Relaxed point defects in IrEr2Na3S6 (C2/m)

Each is one defect in a periodic cell, named by the atoms that it adds and removes. Nearby atoms may have rearranged, and its site needn't be the most stable one. Unless it was free, the lattice is the bulk crystal's, which may come from another functional.

S in place of one Er atom (Er7Ir4Na12S25, charge +1), relaxed in r2SCAN:
48
Lattice="5.449 -5.6519 -6.6758 5.449 5.6519 -6.6758 7.6153 -5.6519 6.6638" pbc="T T T"
Na 9.819 -1.902 -10.037
S 10.948 -3.907 -8.168
S 10.661 -0.019 -8.129
S 7.695 1.722 -8.148
S 7.491 -1.667 -8.015
Ir 5.454 -5.626 -6.683
Ir 11.975 -5.627 -6.696
Er 8.657 -3.773 -6.685
Er 15.294 -3.761 -6.694
Er 11.972 -1.911 -6.7
Ir 8.635 -0.035 -6.689
S 6.658 -0.18 -5.357
S 16.52 -5.662 -5.251
S 6.341 -3.871 -5.31
S 9.976 -5.634 -5.249
S 12.997 -3.909 -5.228
S 9.682 -1.743 -5.248
S 9.695 1.697 -5.244
S 6.448 3.888 -5.224
Na 10.874 -7.572 -3.395
Na 14.165 -5.649 -3.407
Na 10.858 -3.724 -3.397
Na 14.147 -1.897 -3.361
Na 10.895 -0.016 -3.372
Na 7.602 -5.662 -3.345
Na 4.351 -3.764 -3.338
Na 7.63 -1.92 -3.328
Na 4.355 -0.001 -3.327
Na 7.636 1.891 -3.332
S 8.819 -7.4 -1.468
S 8.83 -3.964 -1.475
S 12.058 -1.751 -1.489
S 5.544 -1.72 -1.46
S 1.99 -0.007 -1.462
S 8.535 0.018 -1.462
S 12.208 -9.491 -1.358
S 11.854 -5.883 -1.312
S 13.064 -7.49 -0.024
Ir 9.863 -5.703 -0.014
Er 6.53 -3.801 -0.031
Er 13.065 -3.77 -0.026
Er 3.27 -1.884 -0.013
Er 9.787 -1.881 -0.027
S 10.955 -7.343 1.354
S 7.826 -5.669 1.407
S 10.812 -3.932 1.427
S 7.51 -1.722 1.414
Na 8.708 -3.779 3.284

S in place of one Er atom (Er7Ir4Na12S25, charge -1), loosely relaxed in r2SCAN:
48
Lattice="5.449 -5.6519 -6.6758 5.449 5.6519 -6.6758 7.6153 -5.6519 6.6638" pbc="T T T"
Na 9.948 -1.91 -10.089
S 7.996 -1.706 -8.361
S 10.857 -0.007 -8.212
S 7.726 1.732 -8.163
S 10.966 -3.997 -8.124
Ir 8.816 -0.024 -6.814
Er 8.577 -3.662 -6.747
Er 15.386 -3.713 -6.661
Er 11.995 -1.921 -6.702
S 5.465 -1.31 -6.509
S 6.851 -0.085 -5.551
S 16.538 -5.695 -5.256
S 9.986 -5.627 -5.252
S 12.985 -4.009 -5.282
S 9.726 -1.734 -5.258
S 9.696 1.734 -5.259
S 6.439 -3.989 -5.244
S 6.523 3.876 -5.2
Na 14.303 -5.678 -3.406
Na 7.664 -5.63 -3.365
Na 4.365 -3.718 -3.429
Na 10.856 -3.712 -3.429
Na 7.599 -1.957 -3.4
Na 10.961 -7.607 -3.28
Na 13.988 -1.877 -3.264
Na 4.197 -0.072 -3.334
Na 10.868 0.039 -3.346
Na 7.656 1.943 -3.273
S 12.088 -9.64 -1.457
S 8.819 -7.402 -1.462
S 8.841 -3.932 -1.459
S 5.536 -1.769 -1.529
S 11.987 -1.775 -1.492
S 1.978 -0.02 -1.452
S 8.521 0.002 -1.46
S 11.768 -5.814 -1.084
Er 6.518 -3.804 -0.036
Er 13.068 -3.622 -0.023
Er 9.722 -1.856 0.007
Er 3.336 -1.828 -0.032
Ir 6.522 -0.052 -0.023
Ir 13.068 -0.048 -0.02
Ir 9.722 -5.695 0.102
S 7.671 -5.644 1.466
S 10.793 -3.94 1.457
S 7.508 -1.771 1.471
S 10.432 -7.415 1.659
Na 8.692 -3.704 3.388

S in place of one Er atom (Er7Ir4Na12S25, charge -3), loosely relaxed in r2SCAN:
48
Lattice="5.449 -5.6519 -6.6758 5.449 5.6519 -6.6758 7.6153 -5.6519 6.6638" pbc="T T T"
Na 9.864 -1.854 -10.058
S 7.865 -1.591 -8.293
S 10.792 0.057 -8.203
S 7.745 1.766 -8.214
S 10.863 -3.903 -8.094
Ir 11.943 -5.602 -6.691
Er 15.456 -3.628 -6.689
Er 11.954 -1.887 -6.707
Ir 8.796 0.09 -6.746
Er 8.398 -3.515 -6.619
S 16.469 -5.675 -5.259
S 9.91 -5.559 -5.322
S 13.01 -3.903 -5.284
S 6.324 -2.51 -5.299
S 6.872 0.153 -5.251
S 6.368 3.697 -5.292
S 6.408 -4.617 -5.173
S 9.758 -1.628 -5.236
S 9.735 1.842 -5.241
Na 4.432 -0.014 -3.469
Na 10.906 -7.574 -3.41
Na 14.105 -5.658 -3.355
Na 10.879 -3.801 -3.408
Na 4.415 -3.612 -3.448
Na 14.091 -1.839 -3.388
Na 10.908 0.032 -3.39
Na 7.602 1.932 -3.311
Na 7.755 -5.736 -3.248
Na 7.72 -1.692 -3.216
S 11.648 -5.731 -1.571
S 8.736 -3.828 -1.554
S 11.999 -1.92 -1.613
S 12.069 -9.716 -1.521
S 8.78 -7.401 -1.485
S 5.472 -1.667 -1.471
S 1.913 0.015 -1.484
S 8.537 0.116 -1.392
Er 12.992 -4.062 -0.153
Ir 9.707 -5.603 -0.062
Er 6.502 -3.718 -0.054
Er 9.844 -1.834 -0.076
Ir 12.947 -0.206 -0.121
Er 3.159 -1.814 -0.033
S 7.72 -5.583 1.404
S 10.754 -3.912 1.377
S 7.54 -1.703 1.404
S 10.617 -7.254 1.479
Na 8.691 -3.647 3.378

S in place of one Er atom (Er7Ir4Na12S25, charge +2, atomic moments summing to 0.8 μB), relaxed in r2SCAN:
48
Lattice="5.449 -5.6519 -6.6758 5.449 5.6519 -6.6758 7.6153 -5.6519 6.6638" pbc="T T T"
Na 9.832 -1.891 -10.034
S 10.964 -3.897 -8.181
S 10.647 -0.01 -8.111
S 7.685 1.719 -8.148
S 7.471 -1.678 -8.001
Ir 11.979 -5.612 -6.696
Er 8.706 -3.789 -6.696
Er 15.245 -3.785 -6.689
Er 11.972 -1.905 -6.696
Ir 8.613 -0.049 -6.691
S 6.64 -0.223 -5.389
S 6.324 -3.848 -5.35
S 9.673 -1.75 -5.253
S 9.679 1.677 -5.257
S 16.52 -5.657 -5.248
S 9.979 -5.641 -5.248
S 12.985 -3.898 -5.209
S 6.453 3.908 -5.23
Na 10.864 -7.566 -3.4
Na 14.164 -5.647 -3.405
Na 10.846 -3.723 -3.397
Na 14.139 -1.888 -3.359
Na 10.887 -0.028 -3.385
Na 7.609 -5.667 -3.335
Na 4.35 -3.768 -3.329
Na 7.639 -1.917 -3.321
Na 4.35 0.003 -3.323
Na 7.643 1.9 -3.325
S 8.824 -7.403 -1.462
S 8.84 -3.983 -1.456
S 5.553 -1.706 -1.458
S 12.054 -1.732 -1.481
S 1.99 -0.002 -1.463
S 8.533 0.007 -1.469
S 12.212 -9.477 -1.334
S 11.87 -5.909 -1.296
Ir 13.067 -11.258 -0.02
S 13.059 -7.514 -0.022
Ir 9.889 -5.714 -0.013
Er 6.53 -3.781 -0.026
Er 13.066 -3.755 -0.028
Er 3.279 -1.886 -0.026
Er 9.778 -1.882 -0.01
S 10.99 -7.347 1.326
S 7.845 -5.662 1.397
S 10.825 -3.935 1.426
S 7.502 -1.708 1.416
Na 8.714 -3.776 3.279

S in place of one Er atom (Er7Ir4Na12S25, charge -2, atomic moments summing to 0.8 μB), loosely relaxed in r2SCAN:
48
Lattice="5.449 -5.6519 -6.6758 5.449 5.6519 -6.6758 7.6153 -5.6519 6.6638" pbc="T T T"
Na 9.864 -1.854 -10.055
S 7.846 -1.573 -8.281
S 10.788 0.056 -8.195
S 7.743 1.776 -8.212
S 10.857 -3.899 -8.096
Ir 11.94 -5.596 -6.688
Er 15.427 -3.668 -6.701
Er 8.398 -3.523 -6.656
Er 11.946 -1.897 -6.704
Ir 8.779 0.083 -6.747
S 16.484 -5.674 -5.265
S 9.904 -5.547 -5.32
S 13.007 -3.895 -5.27
S 6.207 -2.492 -5.313
S 6.883 0.139 -5.27
S 6.389 3.724 -5.292
S 6.403 -4.578 -5.171
S 9.725 -1.644 -5.246
S 9.735 1.833 -5.242
Na 4.437 -0.004 -3.454
Na 10.893 -7.569 -3.419
Na 14.112 -5.645 -3.366
Na 10.873 -3.787 -3.414
Na 4.397 -3.639 -3.401
Na 14.093 -1.837 -3.392
Na 10.903 0.026 -3.393
Na 7.612 1.921 -3.308
Na 7.757 -5.74 -3.249
Na 7.701 -1.713 -3.225
S 11.665 -5.732 -1.56
S 12.003 -1.908 -1.586
S 12.075 -9.711 -1.515
S 8.788 -7.413 -1.48
S 8.753 -3.86 -1.521
S 5.485 -1.661 -1.468
S 1.924 0.024 -1.501
S 8.531 0.096 -1.396
Ir 9.778 -5.645 -0.061
Er 13.012 -4.033 -0.146
Er 9.824 -1.841 -0.057
Ir 12.972 -0.171 -0.132
Er 6.492 -3.71 -0.047
Er 3.18 -1.806 -0.035
S 7.747 -5.588 1.384
S 10.778 -3.922 1.378
S 7.53 -1.696 1.411
S 10.646 -7.258 1.46
Na 8.685 -3.646 3.352

S in place of one Ir atom (Er8Ir3Na12S25, charge +1), relaxed in r2SCAN:
48
Lattice="5.449 -5.6519 -6.6758 5.449 5.6519 -6.6758 7.6153 -5.6519 6.6638" pbc="T T T"
Na 9.785 -1.903 -10.04
S 10.991 -3.929 -8.155
S 7.706 -1.718 -8.155
S 10.697 -0.001 -8.15
S 7.712 1.723 -8.157
Er 8.757 -3.729 -6.699
Er 15.19 -3.749 -6.68
Er 11.977 -1.862 -6.694
Ir 8.712 0.001 -6.697
S 16.494 -5.657 -5.273
S 9.972 -5.65 -5.263
S 6.432 -3.91 -5.279
S 6.43 3.911 -5.279
S 12.956 -3.927 -5.231
S 9.71 -1.715 -5.232
S 6.739 -0.001 -5.225
S 9.705 1.721 -5.231
Na 10.845 -7.522 -3.387
Na 7.609 -5.653 -3.369
Na 4.334 -3.754 -3.364
Na 10.848 -3.777 -3.393
Na 14.151 -1.9 -3.358
Na 4.399 -0.002 -3.375
Na 14.12 -5.652 -3.349
Na 7.641 -1.877 -3.328
Na 10.865 0.002 -3.34
Na 7.642 1.874 -3.327
S 8.795 -7.375 -1.479
S 11.758 -5.65 -1.491
S 8.792 -3.934 -1.482
S 5.539 -1.722 -1.478
S 8.53 -0.005 -1.456
S 12.075 -9.577 -1.43
S 12.07 -1.73 -1.432
S 1.977 0.004 -1.427
Er 13.049 -7.473 -0.021
Ir 9.787 -5.652 -0.018
Er 6.523 -3.79 -0.021
Er 13.06 -3.831 -0.026
Er 3.305 -1.91 -0.023
Er 9.738 -1.919 -0.002
Ir 6.527 -0.001 -0.019
S 10.785 -7.372 1.444
S 7.802 -5.65 1.433
S 10.793 -3.937 1.443
S 7.502 -1.728 1.449
Na 8.708 -3.746 3.32
S 7.614 -5.653 6.637

S in place of one Ir atom (Er8Ir3Na12S25, charge -1), loosely relaxed in r2SCAN:
48
Lattice="5.449 -5.6519 -6.6758 5.449 5.6519 -6.6758 7.6153 -5.6519 6.6638" pbc="T T T"
Na 9.902 -1.945 -10.035
S 11.047 -3.909 -8.171
S 7.719 -1.753 -8.207
S 10.717 0.016 -8.153
S 7.718 1.704 -8.137
Er 15.267 -3.677 -6.854
Er 8.76 -3.815 -6.811
Ir 11.994 -5.641 -6.691
Er 11.96 -1.866 -6.681
Ir 8.717 -0.047 -6.722
Er 5.496 1.886 -6.615
S 5.258 -5.329 -6.131
S 9.976 -5.609 -5.263
S 13.016 -3.911 -5.279
S 9.675 -1.779 -5.253
S 6.715 -0.161 -5.295
S 9.773 1.626 -5.259
S 6.392 -3.815 -5.161
S 16.466 -5.553 -5.147
S 6.712 3.478 -4.936
Na 10.775 -7.381 -3.446
Na 7.573 -5.716 -3.4
Na 10.896 -3.709 -3.359
Na 7.729 1.661 -3.361
Na 14.015 -5.627 -3.293
Na 7.661 -1.873 -3.289
Na 14.156 -1.868 -3.281
Na 4.372 -0.024 -3.321
Na 10.962 -0.023 -3.318
Na 4.32 -3.62 -3.238
S 11.795 -9.173 -1.903
S 8.726 -7.294 -1.471
S 11.779 -5.564 -1.479
S 8.773 -3.952 -1.481
S 11.992 -1.886 -1.512
S 2.207 -0.034 -1.522
S 5.562 -1.751 -1.446
S 8.554 -0.041 -1.408
Er 12.974 -7.525 -0.21
Er 9.848 -1.979 -0.063
Ir 9.802 -5.643 -0.008
Er 6.546 -3.761 0.018
Er 3.236 -1.907 0.044
S 10.807 -7.399 1.408
S 7.826 -5.664 1.438
S 7.569 -1.691 1.42
S 10.807 -3.934 1.482
Na 8.686 -3.819 3.385

S in place of one Ir atom (Er8Ir3Na12S25, charge -3), loosely relaxed in r2SCAN:
48
Lattice="5.449 -5.6519 -6.6758 5.449 5.6519 -6.6758 7.6153 -5.6519 6.6638" pbc="T T T"
Na 9.922 -1.974 -9.991
S 11.053 -3.884 -8.17
S 7.736 -1.723 -8.163
S 10.755 0.004 -8.152
S 7.746 1.727 -8.172
Er 8.698 -3.779 -6.705
Er 15.368 -3.817 -6.715
Er 5.479 -1.966 -6.703
Er 12.036 -1.89 -6.689
Ir 8.748 0.002 -6.727
Er 5.492 1.948 -6.714
S 17.221 -5.601 -6.305
S 10.002 -5.651 -5.285
S 12.969 -3.922 -5.28
S 9.786 -1.685 -5.275
S 6.734 -0.002 -5.306
S 9.785 1.693 -5.271
S 6.65 3.664 -5.053
S 6.672 -3.663 -5.045
S 16.005 -5.69 -4.623
Na 10.816 -7.469 -3.431
Na 7.579 -5.653 -3.395
Na 10.814 -3.851 -3.415
Na 7.707 -1.823 -3.389
Na 4.445 0.002 -3.35
Na 7.71 1.834 -3.388
Na 4.463 -3.7 -3.344
Na 14.211 -1.865 -3.304
Na 11.047 -0.006 -3.321
Na 13.78 -5.65 -3.213
S 11.954 -9.182 -1.844
S 11.95 -2.129 -1.832
S 2.318 0.005 -1.612
S 5.596 -1.763 -1.491
S 8.823 -7.352 -1.446
S 11.813 -5.659 -1.397
S 8.83 -3.95 -1.432
S 8.545 -0.005 -1.448
Ir 9.834 -5.655 0.01
Er 6.583 -3.757 -0.015
Er 3.24 -1.864 -0.029
Er 9.945 -1.821 -0.032
Ir 6.543 0.001 -0.049
S 7.848 -5.652 1.443
S 10.849 -3.898 1.445
S 7.523 -1.729 1.39
S 10.843 -7.416 1.457
Na 8.765 -3.779 3.365

S in place of one Ir atom (Er8Ir3Na12S25, charge -2, atomic moments summing to 0.7 μB), loosely relaxed in r2SCAN:
48
Lattice="5.449 -5.6519 -6.6758 5.449 5.6519 -6.6758 7.6153 -5.6519 6.6638" pbc="T T T"
Na 9.878 -1.982 -10.054
S 11.079 -3.896 -8.188
S 7.722 -1.732 -8.17
S 10.722 -0.023 -8.187
S 7.74 1.735 -8.19
Er 8.768 -3.796 -6.778
Er 15.405 -3.829 -6.688
Er 12.053 -1.91 -6.703
Ir 8.734 -0.006 -6.737
Er 5.491 1.926 -6.697
S 17.688 -5.017 -5.714
S 10.02 -5.641 -5.282
S 13.004 -3.922 -5.267
S 9.762 -1.704 -5.301
S 6.73 -0.031 -5.31
S 9.752 1.692 -5.263
S 6.633 3.634 -5.062
S 15.937 -5.92 -4.963
S 6.726 -3.619 -5.037
Na 10.845 -7.481 -3.412
Na 7.569 -5.729 -3.427
Na 10.875 -3.79 -3.385
Na 4.437 0.002 -3.353
Na 7.713 1.819 -3.381
Na 4.442 -3.6 -3.271
Na 7.714 -1.778 -3.349
Na 14.157 -1.833 -3.283
Na 10.979 -0.007 -3.34
Na 13.896 -5.638 -3.221
S 11.942 -9.271 -1.8
S 11.921 -1.975 -1.652
S 2.305 0.004 -1.605
S 8.72 -4.041 -1.548
S 5.592 -1.752 -1.475
S 8.833 -7.401 -1.441
S 11.804 -5.654 -1.434
S 8.588 -0.009 -1.445
Er 9.797 -2.082 -0.181
Er 13.053 -7.603 -0.054
Ir 9.803 -5.647 -0.018
Er 6.497 -3.809 -0.03
Er 3.227 -1.858 -0.019
Ir 6.57 0.001 -0.041
S 10.795 -7.351 1.431
S 7.82 -5.645 1.424
S 10.821 -3.935 1.424
S 7.536 -1.749 1.369
Na 8.753 -3.791 3.358

Na in place of one S atom (Er8Ir4Na13S23, charge +1), loosely relaxed in r2SCAN:
48
Lattice="5.449 -5.6519 -6.6758 5.449 5.6519 -6.6758 7.6153 -5.6519 6.6638" pbc="T T T"
Na 9.806 -1.917 -10.07
S 10.947 -3.923 -8.201
S 7.702 -1.706 -8.164
S 10.673 -0.002 -8.15
S 7.705 1.703 -8.164
Er 8.709 -3.688 -6.812
Er 15.158 -3.835 -6.704
Er 11.968 -1.894 -6.743
Ir 8.694 -0.002 -6.707
Ir 5.484 -5.654 -6.642
S 9.716 -1.744 -5.254
S 6.695 -0.002 -5.288
S 9.719 1.74 -5.257
S 16.508 -5.652 -5.246
S 12.844 -3.952 -5.237
S 6.527 -3.927 -5.238
S 6.521 3.918 -5.235
Na 10.712 -5.651 -4.167
Na 14.177 -5.654 -3.406
Na 4.355 -3.741 -3.391
Na 7.581 -1.854 -3.38
Na 14.162 -1.857 -3.39
Na 4.336 -0.001 -3.393
Na 7.583 1.853 -3.38
Na 10.863 -0.001 -3.34
Na 10.975 -8.176 -3.211
Na 7.336 -5.651 -3.228
Na 10.972 -3.131 -3.214
S 11.766 -5.657 -1.555
S 8.66 -0.001 -1.594
S 8.827 -7.377 -1.539
S 8.833 -3.926 -1.543
S 5.492 -1.731 -1.526
S 12.109 -9.626 -1.408
S 12.107 -1.682 -1.407
S 2.003 -0.002 -1.421
Ir 9.799 -5.652 -0.077
Er 6.522 -3.754 -0.072
Er 3.254 -1.968 -0.131
Ir 6.348 -0.003 -0.059
Er 13.011 -7.544 -0.013
Er 13.01 -3.771 -0.02
Er 9.71 -1.816 -0.025
S 10.755 -7.393 1.399
S 7.796 -5.651 1.362
S 10.759 -3.913 1.398
S 7.392 -1.703 1.441
Na 8.713 -3.795 3.285

Na in place of one S atom (Er8Ir4Na13S23, charge +3), relaxed in r2SCAN:
48
Lattice="5.449 -5.6519 -6.6758 5.449 5.6519 -6.6758 7.6153 -5.6519 6.6638" pbc="T T T"
Na 9.801 -1.894 -10.109
S 7.642 -1.65 -8.218
S 10.651 -0.006 -8.154
S 7.643 1.646 -8.218
S 10.969 -3.98 -8.103
Er 8.596 -3.537 -6.857
Er 15.216 -3.769 -6.652
Er 11.99 -1.846 -6.741
Ir 8.663 -0.002 -6.723
Ir 5.469 -5.652 -6.644
S 12.885 -3.955 -5.263
S 6.514 -3.915 -5.258
S 9.7 -1.729 -5.26
S 6.677 0.001 -5.289
S 9.7 1.722 -5.262
S 6.508 3.912 -5.255
S 16.499 -5.651 -5.245
Na 10.976 -5.653 -4.149
Na 14.236 -5.654 -3.478
Na 4.353 -3.761 -3.428
Na 7.555 -1.885 -3.413
Na 4.33 -0.003 -3.357
Na 10.975 -0.003 -3.427
Na 7.552 1.888 -3.412
Na 14.172 -1.827 -3.347
Na 10.878 -8.212 -3.18
Na 7.325 -5.652 -3.24
Na 10.886 -3.099 -3.174
S 11.72 -5.651 -1.555
S 8.81 -7.376 -1.531
S 8.811 -3.925 -1.533
S 8.618 0.003 -1.542
S 12.078 -9.64 -1.404
S 5.511 -1.685 -1.433
S 12.069 -1.658 -1.401
S 2.041 -0.002 -1.352
Er 3.14 -2.12 -0.176
Ir 6.7 -0.012 -0.217
Ir 9.775 -5.651 -0.063
Er 6.538 -3.809 -0.069
Er 12.963 -7.51 -0.016
Er 12.96 -3.792 -0.02
Er 9.754 -1.882 0.03
S 10.75 -7.365 1.433
S 7.79 -5.654 1.404
S 10.753 -3.937 1.432
S 7.427 -1.711 1.422
Na 8.722 -3.826 3.327

Na in place of one S atom (Er8Ir4Na13S23, charge -1), loosely relaxed in r2SCAN:
48
Lattice="5.449 -5.6519 -6.6758 5.449 5.6519 -6.6758 7.6153 -5.6519 6.6638" pbc="T T T"
Na 9.766 -1.922 -9.998
S 11.047 -3.866 -8.201
S 7.665 -1.707 -8.094
S 10.749 -0.078 -8.134
S 7.508 1.768 -8.02
Er 8.873 -3.756 -6.827
Ir 11.972 -5.578 -6.673
Er 12.199 -1.87 -6.655
Ir 8.697 0.04 -6.71
Er 15.49 -3.8 -6.502
S 16.594 -5.921 -5.373
S 9.697 -1.709 -5.326
S 6.681 0.122 -5.33
S 9.738 1.771 -5.291
S 9.961 -5.602 -5.235
S 13.051 -3.91 -5.187
S 6.49 4.025 -5.083
S 3.899 -2.379 -4.749
Na 6.041 -4.248 -4.437
Na 10.982 -7.618 -3.381
Na 14.129 -5.651 -3.356
Na 10.801 -3.707 -3.419
Na 14.26 -1.843 -3.438
Na 4.277 -0.019 -3.428
Na 10.967 0.038 -3.433
Na 7.693 1.956 -3.386
Na 7.559 -1.373 -3.341
Na 8.128 -5.9 -3.159
Na 4.131 -3.779 -2.672
S 8.307 -3.512 -2.101
S 11.923 -1.882 -1.757
S 11.634 -5.567 -1.463
S 2.059 0.054 -1.519
S 12.193 -9.579 -1.42
S 8.953 -7.575 -1.393
S 5.433 -1.609 -1.41
S 8.553 0.163 -1.375
Er 9.697 -1.996 -0.305
Er 12.909 -7.288 -0.127
Er 6.558 -3.77 -0.135
Ir 0.149 -0.06 -0.063
Ir 9.728 -5.785 0
Er 12.904 -3.483 0.016
Er 3.153 -1.791 0.017
S 10.656 -3.98 1.342
S 7.793 -5.602 1.428
S 7.53 -1.71 1.354
Na 8.709 -3.705 3.292

Na in place of one S atom (Er8Ir4Na13S23, charge +2, atomic moments summing to 0.6 μB), loosely relaxed in r2SCAN:
48
Lattice="5.449 -5.6519 -6.6758 5.449 5.6519 -6.6758 7.6153 -5.6519 6.6638" pbc="T T T"
Na 9.801 -1.904 -10.097
S 7.662 -1.664 -8.2
S 10.662 -0.002 -8.151
S 7.666 1.663 -8.2
S 10.967 -3.947 -8.147
Er 8.644 -3.575 -6.856
Er 15.167 -3.812 -6.683
Er 11.98 -1.869 -6.742
Ir 8.677 -0.002 -6.716
Ir 5.482 -5.654 -6.639
S 16.498 -5.651 -5.253
S 6.529 -3.916 -5.251
S 9.711 -1.735 -5.253
S 6.683 -0.002 -5.293
S 9.716 1.73 -5.257
S 12.875 -3.935 -5.227
S 6.521 3.908 -5.249
Na 10.849 -5.651 -4.183
Na 14.193 -5.65 -3.442
Na 4.356 -3.751 -3.418
Na 7.573 -1.876 -3.392
Na 14.159 -1.826 -3.365
Na 4.344 -0.001 -3.373
Na 10.889 -0.001 -3.358
Na 7.575 1.87 -3.394
Na 10.944 -8.183 -3.185
Na 7.319 -5.653 -3.234
Na 10.942 -3.122 -3.184
S 11.737 -5.656 -1.565
S 8.624 -0.002 -1.573
S 8.819 -7.375 -1.536
S 8.822 -3.93 -1.539
S 5.511 -1.709 -1.472
S 12.09 -9.635 -1.402
S 12.088 -1.672 -1.4
S 2.034 -0.002 -1.371
Er 3.189 -2.079 -0.173
Ir 9.786 -5.653 -0.071
Er 6.534 -3.78 -0.071
Ir 6.594 -0.005 -0.134
Er 12.967 -7.525 -0.015
Er 12.969 -3.787 -0.022
Er 9.717 -1.842 -0.004
S 10.747 -7.384 1.415
S 7.792 -5.652 1.382
S 10.752 -3.922 1.412
S 7.425 -1.721 1.453
Na 8.711 -3.826 3.308

Na in place of one Er atom (Er7Ir4Na13S24, charge -2), relaxed in r2SCAN:
48
Lattice="5.449 -5.6519 -6.6758 5.449 5.6519 -6.6758 7.6153 -5.6519 6.6638" pbc="T T T"
Na 9.827 -1.884 -10.018
S 7.808 -1.674 -8.17
S 7.744 1.731 -8.151
S 10.958 -3.948 -8.117
S 10.766 0.008 -8.148
Er 8.581 -3.702 -6.684
Er 15.392 -3.701 -6.7
Na 5.455 -1.882 -6.677
Er 11.978 -1.906 -6.685
Ir 8.769 0.029 -6.683
Ir 5.454 5.612 -6.682
S 9.976 -5.624 -5.274
S 13.016 -3.949 -5.269
S 16.532 -5.657 -5.246
S 6.448 -3.998 -5.19
S 9.724 -1.72 -5.22
S 6.81 0.035 -5.209
S 9.752 1.773 -5.206
S 6.424 3.856 -5.238
Na 7.625 -5.666 -3.364
Na 10.9 -3.76 -3.37
Na 4.375 -3.728 -3.386
Na 7.585 -1.882 -3.38
Na 14.148 -1.897 -3.356
Na 4.368 -0.027 -3.38
Na 10.92 -7.542 -3.333
Na 14.121 -5.68 -3.308
Na 10.897 -0.014 -3.332
Na 7.625 1.887 -3.336
S 12.08 -9.645 -1.511
S 8.787 -7.376 -1.479
S 11.708 -5.625 -1.497
S 8.778 -3.876 -1.499
S 12.094 -1.793 -1.464
S 5.513 -1.737 -1.47
S 1.991 -0.007 -1.46
S 8.544 0.025 -1.433
Ir 9.748 -5.625 -0.019
Er 13.062 -3.934 -0.022
Er 6.536 -3.77 -0.016
Er 3.238 -1.874 0.01
Er 9.83 -1.863 -0.031
Ir 6.535 -0.013 -0.015
S 7.755 -5.646 1.446
S 10.774 -3.923 1.444
S 7.552 -1.737 1.443
S 10.711 -7.332 1.469
Na 8.693 -3.733 3.362

Na in place of one Er atom (Er7Ir4Na13S24, charge -1, atomic moments summing to 0.8 μB), relaxed in r2SCAN:
48
Lattice="5.449 -5.6519 -6.6758 5.449 5.6519 -6.6758 7.6153 -5.6519 6.6638" pbc="T T T"
Na 9.83 -1.882 -10.02
S 7.804 -1.677 -8.158
S 7.737 1.724 -8.151
S 10.973 -3.945 -8.126
S 10.76 0.011 -8.139
Ir 5.454 -5.626 -6.681
Er 8.634 -3.707 -6.7
Er 15.338 -3.705 -6.681
Na 5.452 -1.877 -6.677
Er 11.977 -1.906 -6.685
Ir 8.753 0.016 -6.683
S 9.968 -5.633 -5.275
S 12.999 -3.946 -5.258
S 6.409 3.865 -5.272
S 16.53 -5.641 -5.243
S 6.454 -4.007 -5.204
S 9.723 -1.726 -5.22
S 6.821 0.022 -5.205
S 9.745 1.76 -5.224
Na 7.624 -5.68 -3.357
Na 10.886 -3.767 -3.37
Na 4.373 -3.727 -3.377
Na 7.606 -1.878 -3.356
Na 14.139 -1.889 -3.36
Na 4.382 -0.021 -3.385
Na 10.91 -7.533 -3.343
Na 14.115 -5.674 -3.309
Na 10.893 -0.024 -3.341
Na 7.637 1.884 -3.334
S 12.071 -9.656 -1.497
S 8.79 -7.379 -1.477
S 11.699 -5.635 -1.498
S 8.783 -3.891 -1.481
S 5.518 -1.732 -1.476
S 1.99 0.009 -1.462
S 12.109 -1.781 -1.431
S 8.552 0.021 -1.428
Ir 9.767 -5.638 -0.019
Er 13.068 -3.951 -0.022
Er 6.536 -3.755 -0.018
Er 3.251 -1.875 -0.009
Er 9.817 -1.867 -0.015
Ir 6.533 -0.014 -0.015
S 7.759 -5.64 1.434
S 10.784 -3.929 1.441
S 7.545 -1.733 1.448
S 10.712 -7.333 1.459
Na 8.696 -3.732 3.345

Na in place of one Ir atom (Er8Ir3Na13S24, charge -2), relaxed in r2SCAN:
48
Lattice="5.449 -5.6519 -6.6758 5.449 5.6519 -6.6758 7.6153 -5.6519 6.6638" pbc="T T T"
Na 9.803 -1.871 -10.083
S 7.713 -1.733 -8.153
S 7.717 1.735 -8.155
S 11.03 -3.898 -8.144
S 10.698 -0.001 -8.147
Na 5.45 -5.649 -6.673
Er 8.716 -3.768 -6.687
Er 15.253 -3.773 -6.693
Er 11.982 -1.875 -6.687
Ir 8.709 0.001 -6.704
S 6.713 0 -5.258
S 9.994 -5.65 -5.236
S 12.935 -3.9 -5.236
S 9.745 -1.692 -5.246
S 9.744 1.692 -5.243
S 16.221 -5.652 -5.112
S 6.6 -3.696 -5.081
S 6.592 3.695 -5.079
Na 7.584 -5.655 -3.39
Na 14.1 -5.651 -3.364
Na 4.361 -3.777 -3.402
Na 7.656 -1.867 -3.368
Na 7.655 1.869 -3.37
Na 10.858 -7.523 -3.327
Na 10.858 -3.78 -3.328
Na 14.152 -1.872 -3.291
Na 4.413 0.001 -3.334
Na 10.93 -0.002 -3.307
S 11.922 -9.348 -1.62
S 11.916 -1.955 -1.613
S 2.293 0 -1.587
S 8.769 -7.346 -1.453
S 8.767 -3.96 -1.452
S 5.577 -1.753 -1.465
S 8.518 -0.001 -1.461
S 11.8 -5.653 -1.441
Er 13.063 -7.551 -0.014
Ir 9.803 -5.653 0.005
Er 6.528 -3.776 -0.012
Er 13.066 -3.754 -0.021
Er 3.263 -1.881 -0.006
Er 9.797 -1.882 -0.013
Ir 6.531 0 -0.012
S 7.814 -5.653 1.448
S 7.482 -1.753 1.444
S 10.795 -7.388 1.458
S 10.8 -3.919 1.453
Na 8.709 -3.782 3.383
